Relaxed surfaces of ScS2Zr5Ga2Si7Cu2 (Pmmn)

Miller indices refer to the conventional cell with roughly a = 3.6 Å, b = 3.7 Å, c = 45.9 Å. A slab's termination, or an adsorbate's site, needn't be the most stable one. Unless it was free, the lattice is the bulk crystal's, which may come from another functional.

A (001) slab (4 Cu, 4 Ga, 4 S, 2 Sc, 14 Si and 10 Zr atoms), relaxed in r2SCAN with the first 19 atoms held:
38
Lattice="3.672 0 0 0 3.6884 0 0 0 59.5758" pbc="T T F"
S 2.754 2.766 6.229
Zr 0.918 0.922 7.073
Ga 2.754 0.922 9.297
Si 0.918 2.766 9.305
Zr 2.754 2.766 11.523
Si 0.918 0.922 12.284
Si 2.754 0.922 13.859
Zr 0.918 2.766 14.552
Ga 0.918 0.922 16.776
Si 2.754 2.766 16.792
Zr 2.754 0.922 18.99
Si 0.918 2.766 19.798
Cu 2.754 2.766 21.348
Cu 0.918 0.922 21.354
Si 2.754 0.922 22.859
Zr 0.918 2.766 23.779
Si 0.918 0.922 25.922
Si 2.754 2.766 25.928
Zr 2.754 0.922 28.071
Si 0.918 2.766 28.995
Cu 0.918 0.922 30.501
Cu 2.754 2.766 30.498
Si 2.754 0.922 32.055
Zr 0.918 2.766 32.854
Si 0.918 0.922 35.059
Ga 2.754 2.766 35.066
Zr 2.754 0.922 37.29
Si 0.918 2.766 37.985
Si 2.754 2.766 39.56
Zr 0.918 0.922 40.317
Si 2.754 0.922 42.544
Ga 0.918 2.766 42.552
Zr 2.754 2.766 44.749
S 0.918 0.922 45.596
S 2.754 2.766 48.003
Sc 0.918 0.922 48.218
Sc 2.754 2.766 50.534
S 0.918 0.922 50.886

A (001) slab with H added as an adsorbate (16 Cu, 16 Ga, 1 H, 16 S, 8 Sc, 56 Si and 40 Zr atoms), relaxed in r2SCAN with the first 76 atoms held:
153
Lattice="0 7.3768 0 -7.344 -3.6884 0 0 0 59.5758" pbc="T T F"
S -6.426 -2.766 6.187
S -6.426 0.922 6.187
S -2.754 0.922 6.187
S -2.754 4.611 6.187
Sc -4.59 -0.922 6.538
Sc -4.59 2.766 6.538
Sc -0.918 2.766 6.538
Sc -0.918 6.455 6.538
Sc -6.426 -2.766 8.855
Sc -6.426 0.922 8.855
Sc -2.754 0.922 8.855
Sc -2.754 4.611 8.855
S -4.59 -0.922 9.067
S -4.59 2.766 9.067
S -0.918 2.766 9.067
S -0.918 6.455 9.067
S -6.426 -2.766 11.476
S -6.426 0.922 11.476
S -2.754 0.922 11.476
S -2.754 4.611 11.476
Zr -4.59 -0.922 12.327
Zr -4.59 2.766 12.327
Zr -0.918 2.766 12.327
Zr -0.918 6.455 12.327
Ga -6.426 -0.922 14.521
Ga -2.754 -0.922 14.521
Si -4.59 0.922 14.522
Si -0.918 0.922 14.522
Ga -6.426 2.766 14.521
Ga -2.754 2.766 14.521
Si -4.59 4.611 14.522
Si -0.918 4.611 14.522
Zr -6.426 -2.766 16.749
Zr -6.426 0.922 16.749
Zr -2.754 0.922 16.749
Zr -2.754 4.611 16.749
Si -4.59 -0.922 17.51
Si -4.59 2.766 17.51
Si -0.918 2.766 17.51
Si -0.918 6.455 17.51
Si -6.426 -0.922 19.085
Si -2.754 -0.922 19.085
Si -6.426 2.766 19.085
Si -2.754 2.766 19.085
Zr -4.59 0.922 19.778
Zr -0.918 0.922 19.778
Zr -4.59 4.611 19.778
Zr -0.918 4.611 19.778
Si -6.426 -2.766 22.018
Ga -4.59 -0.922 22.001
Si -6.426 0.922 22.018
Si -2.754 0.922 22.018
Ga -4.59 2.766 22.001
Ga -0.918 2.766 22.001
Si -2.754 4.611 22.018
Ga -0.918 6.455 22.001
Zr -6.426 -0.922 24.215
Zr -2.754 -0.922 24.215
Zr -6.426 2.766 24.215
Zr -2.754 2.766 24.215
Si -4.59 0.922 25.023
Si -0.918 0.922 25.023
Si -4.59 4.611 25.023
Si -0.918 4.611 25.023
Cu -6.426 -2.766 26.574
Cu -4.59 -0.922 26.579
Cu -6.426 0.922 26.574
Cu -2.754 0.922 26.574
Cu -4.59 2.766 26.579
Cu -0.918 2.766 26.579
Cu -2.754 4.611 26.574
Cu -0.918 6.455 26.579
Si -6.426 -0.922 28.084
Si -2.754 -0.922 28.084
Si -6.426 2.766 28.084
Si -2.754 2.766 28.084
Zr -4.59 0.922 29
Zr -0.918 0.922 29
Zr -4.59 4.61 29
Zr -0.918 4.61 29
Si -6.426 -2.767 31.147
Si -4.59 -0.923 31.138
Si -6.426 0.921 31.147
Si -2.754 0.921 31.147
Si -4.59 2.766 31.138
Si -0.918 2.766 31.138
Si -2.754 4.61 31.147
Si -0.918 6.454 31.138
Zr -6.426 -0.923 33.284
Zr -2.754 -0.923 33.284
Zr -6.426 2.765 33.284
Zr -2.754 2.765 33.284
Si -4.59 0.921 34.202
Si -0.918 0.921 34.202
Si -4.59 4.609 34.202
Si -0.918 4.609 34.202
Cu -6.426 -2.768 35.705
Cu -4.59 -0.923 35.712
Cu -6.426 0.921 35.704
Cu -2.754 0.921 35.705
Cu -4.59 2.765 35.712
Cu -0.918 2.765 35.711
Cu -2.754 4.609 35.704
Cu -0.918 6.453 35.711
Si -6.426 -0.924 37.263
Si -2.754 -0.923 37.263
Si -6.426 2.765 37.263
Si -2.754 2.765 37.263
Zr -4.59 0.921 38.064
Zr -0.918 0.921 38.064
Zr -4.59 4.609 38.064
Zr -0.918 4.609 38.064
Ga -6.426 -2.767 40.279
Si -4.59 -0.923 40.265
Ga -6.426 0.921 40.28
Ga -2.754 0.921 40.279
Si -4.59 2.765 40.265
Si -0.918 2.766 40.265
Ga -2.754 4.61 40.28
Si -0.918 6.453 40.265
Zr -6.426 -0.922 42.502
Zr -2.755 -0.923 42.502
Zr -6.425 2.765 42.502
Zr -2.754 2.767 42.502
Si -4.59 0.922 43.195
Si -0.918 0.922 43.184
Si -4.591 4.61 43.195
Si -0.918 4.61 43.189
Si -6.426 -2.767 44.763
Si -6.422 0.921 44.769
Si -2.754 0.921 44.763
Si -2.758 4.61 44.769
Zr -4.59 -0.923 45.542
Zr -4.59 2.766 45.542
Zr -0.918 2.782 45.53
Zr -0.918 6.437 45.53
Ga -0.918 0.921 47.594
Si -6.413 -0.91 47.758
Si -2.767 -0.938 47.759
Ga -4.581 0.921 47.779
Si -6.413 2.75 47.759
Si -2.767 2.779 47.758
Ga -4.599 4.609 47.779
Ga -0.918 4.609 47.779
H -0.918 0.916 49.239
Zr -6.408 -2.769 50.013
Zr -6.435 0.919 50
Zr -2.772 0.92 50.013
Zr -2.745 4.607 50
S -4.59 -0.926 50.857
S -4.59 2.763 50.857
S -0.918 2.81 50.939
S -0.918 6.403 50.938

A (001) slab with H added as an adsorbate (16 Cu, 16 Ga, 1 H, 16 S, 8 Sc, 56 Si and 40 Zr atoms), relaxed in r2SCAN with the first 76 atoms held:
153
Lattice="0 7.3768 0 -7.344 -3.6884 0 0 0 59.5758" pbc="T T F"
S -4.59 -0.922 6.229
S -4.59 2.766 6.229
S -0.918 2.766 6.229
S -0.918 6.455 6.229
Zr -6.426 -2.766 7.073
Zr -6.426 0.922 7.073
Zr -2.754 0.922 7.073
Zr -2.754 4.611 7.073
Si -6.426 -0.922 9.305
Si -2.754 -0.922 9.305
Ga -4.59 0.922 9.297
Ga -0.918 0.922 9.297
Si -6.426 2.766 9.305
Si -2.754 2.766 9.305
Ga -4.59 4.611 9.297
Ga -0.918 4.611 9.297
Zr -4.59 -0.922 11.523
Zr -4.59 2.766 11.523
Zr -0.918 2.766 11.523
Zr -0.918 6.455 11.523
Si -6.426 -2.766 12.284
Si -6.426 0.922 12.284
Si -2.754 0.922 12.284
Si -2.754 4.611 12.284
Si -4.59 0.922 13.859
Si -0.918 0.922 13.859
Si -4.59 4.611 13.859
Si -0.918 4.611 13.859
Zr -6.426 -0.922 14.552
Zr -2.754 -0.922 14.552
Zr -6.426 2.766 14.552
Zr -2.754 2.766 14.552
Ga -6.426 -2.766 16.776
Si -4.59 -0.922 16.792
Ga -6.426 0.922 16.776
Ga -2.754 0.922 16.776
Si -4.59 2.766 16.792
Si -0.918 2.766 16.792
Ga -2.754 4.611 16.776
Si -0.918 6.455 16.792
Zr -4.59 0.922 18.99
Zr -0.918 0.922 18.99
Zr -4.59 4.611 18.99
Zr -0.918 4.611 18.99
Si -6.426 -0.922 19.798
Si -2.754 -0.922 19.798
Si -6.426 2.766 19.798
Si -2.754 2.766 19.798
Cu -4.59 -0.922 21.348
Cu -4.59 2.766 21.348
Cu -0.918 2.766 21.348
Cu -0.918 6.455 21.348
Cu -6.426 -2.766 21.354
Cu -6.426 0.922 21.354
Cu -2.754 0.922 21.354
Cu -2.754 4.611 21.354
Si -4.59 0.922 22.859
Si -0.918 0.922 22.859
Si -4.59 4.611 22.859
Si -0.918 4.611 22.859
Zr -6.426 -0.922 23.779
Zr -2.754 -0.922 23.779
Zr -6.426 2.766 23.779
Zr -2.754 2.766 23.779
Si -6.426 -2.766 25.922
Si -4.59 -0.922 25.928
Si -6.426 0.922 25.922
Si -2.754 0.922 25.922
Si -4.59 2.766 25.928
Si -0.918 2.766 25.928
Si -2.754 4.611 25.922
Si -0.918 6.455 25.928
Zr -4.59 0.922 28.071
Zr -0.918 0.922 28.071
Zr -4.59 4.611 28.071
Zr -0.918 4.611 28.071
Si -6.426 -0.922 28.987
Si -2.754 -0.922 28.987
Si -6.426 2.766 28.987
Si -2.754 2.766 28.987
Cu -6.426 -2.766 30.494
Cu -4.59 -0.922 30.489
Cu -6.426 0.922 30.494
Cu -2.754 0.922 30.494
Cu -4.59 2.766 30.489
Cu -0.918 2.766 30.489
Cu -2.754 4.611 30.494
Cu -0.918 6.455 30.489
Si -4.59 0.922 32.046
Si -0.918 0.922 32.045
Si -4.59 4.61 32.046
Si -0.918 4.611 32.045
Zr -6.426 -0.922 32.846
Zr -2.754 -0.922 32.846
Zr -6.426 2.766 32.846
Zr -2.754 2.766 32.846
Si -6.426 -2.766 35.051
Ga -4.59 -0.922 35.062
Si -6.426 0.922 35.051
Si -2.754 0.922 35.051
Ga -4.59 2.766 35.062
Ga -0.918 2.766 35.061
Si -2.754 4.611 35.051
Ga -0.918 6.455 35.061
Zr -4.59 0.922 37.285
Zr -0.918 0.922 37.284
Zr -4.59 4.61 37.285
Zr -0.918 4.611 37.284
Si -6.426 -0.922 37.981
Si -2.754 -0.922 37.981
Si -6.426 2.766 37.981
Si -2.754 2.766 37.981
Si -4.59 -0.922 39.56
Si -4.59 2.766 39.559
Si -0.918 2.766 39.559
Si -0.918 6.455 39.559
Zr -6.426 -2.766 40.311
Zr -6.426 0.922 40.311
Zr -2.754 0.922 40.311
Zr -2.754 4.61 40.311
Ga -6.427 -0.922 42.544
Ga -2.754 -0.922 42.544
Si -4.59 0.922 42.536
Si -0.918 0.922 42.538
Ga -6.425 2.766 42.545
Ga -2.755 2.766 42.545
Si -4.59 4.61 42.536
Si -0.918 4.611 42.538
Zr -4.59 -0.922 44.735
Zr -4.59 2.766 44.742
Zr -0.919 2.766 44.739
Zr -0.917 6.455 44.739
S -6.424 -2.767 45.59
S -6.424 0.922 45.59
S -2.756 0.922 45.59
S -2.756 4.61 45.59
S -4.59 -0.922 48.045
S -0.918 2.766 48.026
S -0.918 6.455 48.026
S -4.59 2.766 48.113
Sc -6.433 -2.765 48.198
Sc -6.433 0.921 48.198
Sc -2.748 0.921 48.198
Sc -2.748 4.612 48.198
Sc -4.59 -0.922 50.587
Sc -0.934 2.766 50.561
Sc -0.902 6.455 50.561
S -6.445 -2.741 50.847
S -6.445 0.897 50.847
S -2.735 0.897 50.847
Sc -4.59 2.766 50.849
S -2.735 4.636 50.847
H -4.59 2.766 52.68

A (001) slab with CO added as an adsorbate (1 C, 16 Cu, 16 Ga, 1 O, 16 S, 8 Sc, 56 Si and 40 Zr atoms), relaxed in r2SCAN with the first 76 atoms held:
154
Lattice="0 7.3768 0 -7.344 -3.6884 0 0 0 59.5758" pbc="T T F"
S -4.59 -0.922 6.229
S -4.59 2.766 6.229
S -0.918 2.766 6.229
S -0.918 6.455 6.229
Zr -6.426 -2.766 7.073
Zr -6.426 0.922 7.073
Zr -2.754 0.922 7.073
Zr -2.754 4.611 7.073
Si -6.426 -0.922 9.305
Si -2.754 -0.922 9.305
Ga -4.59 0.922 9.297
Ga -0.918 0.922 9.297
Si -6.426 2.766 9.305
Si -2.754 2.766 9.305
Ga -4.59 4.611 9.297
Ga -0.918 4.611 9.297
Zr -4.59 -0.922 11.523
Zr -4.59 2.766 11.523
Zr -0.918 2.766 11.523
Zr -0.918 6.455 11.523
Si -6.426 -2.766 12.284
Si -6.426 0.922 12.284
Si -2.754 0.922 12.284
Si -2.754 4.611 12.284
Si -4.59 0.922 13.859
Si -0.918 0.922 13.859
Si -4.59 4.611 13.859
Si -0.918 4.611 13.859
Zr -6.426 -0.922 14.552
Zr -2.754 -0.922 14.552
Zr -6.426 2.766 14.552
Zr -2.754 2.766 14.552
Ga -6.426 -2.766 16.776
Si -4.59 -0.922 16.792
Ga -6.426 0.922 16.776
Ga -2.754 0.922 16.776
Si -4.59 2.766 16.792
Si -0.918 2.766 16.792
Ga -2.754 4.611 16.776
Si -0.918 6.455 16.792
Zr -4.59 0.922 18.99
Zr -0.918 0.922 18.99
Zr -4.59 4.611 18.99
Zr -0.918 4.611 18.99
Si -6.426 -0.922 19.798
Si -2.754 -0.922 19.798
Si -6.426 2.766 19.798
Si -2.754 2.766 19.798
Cu -4.59 -0.922 21.348
Cu -4.59 2.766 21.348
Cu -0.918 2.766 21.348
Cu -0.918 6.455 21.348
Cu -6.426 -2.766 21.354
Cu -6.426 0.922 21.354
Cu -2.754 0.922 21.354
Cu -2.754 4.611 21.354
Si -4.59 0.922 22.859
Si -0.918 0.922 22.859
Si -4.59 4.611 22.859
Si -0.918 4.611 22.859
Zr -6.426 -0.922 23.779
Zr -2.754 -0.922 23.779
Zr -6.426 2.766 23.779
Zr -2.754 2.766 23.779
Si -6.426 -2.766 25.922
Si -4.59 -0.922 25.928
Si -6.426 0.922 25.922
Si -2.754 0.922 25.922
Si -4.59 2.766 25.928
Si -0.918 2.766 25.928
Si -2.754 4.611 25.922
Si -0.918 6.455 25.928
Zr -4.59 0.922 28.071
Zr -0.918 0.922 28.071
Zr -4.59 4.611 28.071
Zr -0.918 4.611 28.071
Si -6.426 -0.922 28.988
Si -2.754 -0.922 28.988
Si -6.426 2.766 28.988
Si -2.754 2.766 28.988
Cu -6.426 -2.766 30.496
Cu -4.59 -0.922 30.491
Cu -6.426 0.922 30.496
Cu -2.754 0.922 30.496
Cu -4.59 2.766 30.491
Cu -0.918 2.766 30.491
Cu -2.754 4.611 30.496
Cu -0.918 6.455 30.491
Si -4.59 0.922 32.048
Si -0.918 0.922 32.048
Si -4.59 4.611 32.048
Si -0.918 4.611 32.048
Zr -6.426 -0.922 32.85
Zr -2.754 -0.922 32.85
Zr -6.426 2.766 32.85
Zr -2.754 2.766 32.85
Si -6.426 -2.766 35.055
Ga -4.59 -0.922 35.065
Si -6.426 0.922 35.055
Si -2.754 0.922 35.055
Ga -4.59 2.766 35.065
Ga -0.918 2.766 35.065
Si -2.754 4.61 35.055
Ga -0.918 6.455 35.065
Zr -4.59 0.922 37.29
Zr -0.918 0.922 37.29
Zr -4.59 4.611 37.29
Zr -0.918 4.61 37.29
Si -6.426 -0.922 37.986
Si -2.754 -0.922 37.985
Si -6.426 2.766 37.985
Si -2.754 2.766 37.986
Si -4.59 -0.922 39.563
Si -4.59 2.766 39.563
Si -0.918 2.766 39.563
Si -0.918 6.455 39.563
Zr -6.426 -2.766 40.317
Zr -6.426 0.922 40.317
Zr -2.754 0.922 40.317
Zr -2.754 4.611 40.317
Si -4.59 0.922 42.543
Si -0.918 0.922 42.544
Si -4.59 4.611 42.543
Si -0.918 4.611 42.544
Ga -6.426 -0.922 42.551
Ga -2.753 -0.922 42.553
Ga -6.427 2.766 42.553
Ga -2.754 2.766 42.551
Zr -4.59 -0.922 44.747
Zr -4.59 2.766 44.747
Zr -0.918 2.766 44.746
Zr -0.918 6.455 44.752
S -6.424 -2.763 45.595
S -6.424 0.919 45.595
S -2.756 0.925 45.595
S -2.756 4.608 45.595
S -4.591 -0.922 48.016
S -4.589 2.766 48.016
S -0.918 2.766 48.008
S -0.918 6.455 48.006
Sc -6.455 -2.775 48.215
Sc -6.455 0.931 48.215
Sc -2.725 0.913 48.215
Sc -2.725 4.619 48.215
Sc -4.591 -0.922 50.534
Sc -4.589 2.766 50.534
Sc -0.918 2.766 50.542
Sc -0.918 6.455 50.643
S -6.404 -2.745 50.855
S -6.404 0.901 50.855
S -2.776 0.943 50.855
S -2.776 4.59 50.855
C -0.918 6.455 52.902
O -0.918 6.455 54.045

A (001) slab with CO added as an adsorbate (1 C, 16 Cu, 16 Ga, 1 O, 16 S, 8 Sc, 56 Si and 40 Zr atoms), relaxed in r2SCAN with the first 76 atoms held:
154
Lattice="0 7.3768 0 -7.344 -3.6884 0 0 0 59.5758" pbc="T T F"
S -6.426 -2.766 6.187
S -6.426 0.922 6.187
S -2.754 0.922 6.187
S -2.754 4.611 6.187
Sc -4.59 -0.922 6.538
Sc -4.59 2.766 6.538
Sc -0.918 2.766 6.538
Sc -0.918 6.455 6.538
Sc -6.426 -2.766 8.855
Sc -6.426 0.922 8.855
Sc -2.754 0.922 8.855
Sc -2.754 4.611 8.855
S -4.59 -0.922 9.067
S -4.59 2.766 9.067
S -0.918 2.766 9.067
S -0.918 6.455 9.067
S -6.426 -2.766 11.476
S -6.426 0.922 11.476
S -2.754 0.922 11.476
S -2.754 4.611 11.476
Zr -4.59 -0.922 12.327
Zr -4.59 2.766 12.327
Zr -0.918 2.766 12.327
Zr -0.918 6.455 12.327
Ga -6.426 -0.922 14.521
Ga -2.754 -0.922 14.521
Si -4.59 0.922 14.522
Si -0.918 0.922 14.522
Ga -6.426 2.766 14.521
Ga -2.754 2.766 14.521
Si -4.59 4.611 14.522
Si -0.918 4.611 14.522
Zr -6.426 -2.766 16.749
Zr -6.426 0.922 16.749
Zr -2.754 0.922 16.749
Zr -2.754 4.611 16.749
Si -4.59 -0.922 17.51
Si -4.59 2.766 17.51
Si -0.918 2.766 17.51
Si -0.918 6.455 17.51
Si -6.426 -0.922 19.085
Si -2.754 -0.922 19.085
Si -6.426 2.766 19.085
Si -2.754 2.766 19.085
Zr -4.59 0.922 19.778
Zr -0.918 0.922 19.778
Zr -4.59 4.611 19.778
Zr -0.918 4.611 19.778
Si -6.426 -2.766 22.018
Ga -4.59 -0.922 22.001
Si -6.426 0.922 22.018
Si -2.754 0.922 22.018
Ga -4.59 2.766 22.001
Ga -0.918 2.766 22.001
Si -2.754 4.611 22.018
Ga -0.918 6.455 22.001
Zr -6.426 -0.922 24.215
Zr -2.754 -0.922 24.215
Zr -6.426 2.766 24.215
Zr -2.754 2.766 24.215
Si -4.59 0.922 25.023
Si -0.918 0.922 25.023
Si -4.59 4.611 25.023
Si -0.918 4.611 25.023
Cu -6.426 -2.766 26.574
Cu -4.59 -0.922 26.579
Cu -6.426 0.922 26.574
Cu -2.754 0.922 26.574
Cu -4.59 2.766 26.579
Cu -0.918 2.766 26.579
Cu -2.754 4.611 26.574
Cu -0.918 6.455 26.579
Si -6.426 -0.922 28.084
Si -2.754 -0.922 28.084
Si -6.426 2.766 28.084
Si -2.754 2.766 28.084
Zr -4.59 0.922 29
Zr -0.918 0.922 29
Zr -4.59 4.611 29
Zr -0.918 4.611 29
Si -6.426 -2.766 31.148
Si -4.59 -0.922 31.14
Si -6.426 0.922 31.148
Si -2.754 0.922 31.148
Si -4.59 2.766 31.14
Si -0.918 2.766 31.14
Si -2.754 4.611 31.148
Si -0.918 6.455 31.14
Zr -6.426 -0.922 33.286
Zr -2.754 -0.922 33.286
Zr -6.426 2.766 33.286
Zr -2.754 2.766 33.286
Si -4.59 0.922 34.206
Si -0.918 0.922 34.206
Si -4.59 4.611 34.206
Si -0.918 4.611 34.206
Cu -6.426 -2.766 35.708
Cu -4.59 -0.922 35.713
Cu -6.426 0.922 35.708
Cu -2.754 0.922 35.709
Cu -4.59 2.766 35.713
Cu -0.918 2.766 35.713
Cu -2.754 4.611 35.709
Cu -0.918 6.455 35.713
Si -6.426 -0.922 37.267
Si -2.754 -0.922 37.268
Si -6.426 2.766 37.267
Si -2.754 2.766 37.268
Zr -4.59 0.922 38.065
Zr -0.918 0.922 38.065
Zr -4.59 4.611 38.065
Zr -0.918 4.611 38.065
Ga -6.426 -2.766 40.282
Si -4.59 -0.922 40.269
Ga -6.426 0.922 40.282
Ga -2.754 0.922 40.282
Si -4.59 2.766 40.269
Si -0.918 2.766 40.269
Ga -2.754 4.611 40.282
Si -0.918 6.455 40.269
Zr -6.426 -0.922 42.505
Zr -2.754 -0.922 42.505
Zr -6.426 2.766 42.505
Zr -2.754 2.766 42.505
Si -4.59 0.922 43.199
Si -0.918 0.922 43.199
Si -4.59 4.611 43.199
Si -0.918 4.611 43.199
Si -6.426 -2.766 44.779
Si -6.426 0.922 44.778
Si -2.754 0.922 44.778
Si -2.754 4.611 44.778
Zr -4.591 -0.922 45.523
Zr -4.591 2.766 45.523
Zr -0.917 2.767 45.523
Zr -0.917 6.454 45.523
Si -6.426 -0.916 47.745
Si -2.754 -0.922 47.738
Si -6.426 2.76 47.745
Si -2.754 2.766 47.738
Ga -4.588 0.922 47.756
Ga -0.911 0.922 47.765
Ga -4.597 4.611 47.765
Ga -0.92 4.611 47.756
Zr -6.426 -2.766 50.019
Zr -6.426 0.922 49.976
Zr -2.748 0.922 49.964
Zr -2.76 4.611 49.964
S -4.564 -0.89 50.831
S -4.564 2.734 50.831
S -0.944 2.798 50.831
S -0.944 6.423 50.831
C -6.426 -2.766 52.414
O -6.426 -2.766 53.541
